Crystal record: Mg2La2CuAgP4 (Cm)

Mg2La2CuAgP4 was modelled from MgLaCuP2 (P3m1; itself a constructed crystal) by replacing 50% of the Cu by Ag in an ordered pattern.

Method
Our DFT code relaxed the cell in HSE06, with our DFT code's soft PAW datasets, plane waves to 420 eV, Gaussian smearing of 0.02 eV, and energies, forces and stresses corrected to twice the k-points along each axis by r2SCAN's change. That geometry also served for the hybrid RS-DDH+SOC (our DFT code). A copy was also relaxed with r2SCAN (our DFT code).

Computing times, on virtual CPUs of a shared AMD EPYC server
Method | k-points | One run
HSE06 (our DFT code) | 4×4×4 | 1.7 min on 2 CPUs
r2SCAN (our DFT code) | 6×6×6 | 2.8 min on 1 CPU
mTASK (VASP) | 6×6×6 | not given
rSCAN (GPAW) | 6×6×6 | not given
RS-DDH+SOC (our DFT code) | 4×4×4 | 7.9 min on 8 CPUs
One run is the wall time to compute the 10-atom cell from scratch, at fixed geometry with those k-points, plus any analysis of its bands, orbitals and charges, which differs between methods. One run of RS-DDH+SOC (our DFT code) leaves out the run for its permittivity. Semilocal runs correct the energies, forces and stresses of HSE06 (our DFT code) for a coarse k-mesh, and a single run's time leaves them out.

The formation energy's elemental references include orthorhombic P. RS-DDH is a range-separated dielectric-dependent hybrid on PBE, with a quarter of exact exchange within the Thomas-Fermi range and a share 1/ε∞ beyond it. By the cell's electronic permittivity in r2SCAN, 1/ε∞ is 8.6%. The HSE06 k-mesh is coarse, which can put its gap about 0.05 eV off.

Structure
The crystal is monoclinic (Cm). Its primitive cell in fractional coordinates:
a, b, c = 4.216, 7.302, 8.124 Å; α, β, γ = 116.7°, 105.04°, 90°
Mg 0.7008 0.037 0.4016
Mg 0.2007 0.5315 0.4014
P 0.8847 0.2289 0.7695
P 0.3824 0.7055 0.7648
P 0.1329 0.801 0.2657
P 0.6371 0.3033 0.2742
Ag 0.3263 0.9925 0.6527
Cu 0.832 0.4974 0.6641
La 0.9985 0.9985 0.9971
La 0.5021 0.5019 0.0042

Properties
Method | Band gap (eV) | Formation energy (eV/atom) | Volume per atom (Å³) | Harmonic-mean hole mass (m_e)
HSE06 | 1.15 | −1.049 | 21.38 | n/a
r2SCAN | 0.80 | −1.053 | 21.38 | 0.41
RS-DDH+SOC | 1.04 | n/a | n/a | n/a

In HSE06 the gap is nearly direct in this ordered cell. Local-orbital LDA in the program CP2K disagrees on the band gap, giving 0.36 eV.

Stability
At 0 K, HSE06 finds no imaginary vibration at the zone centre.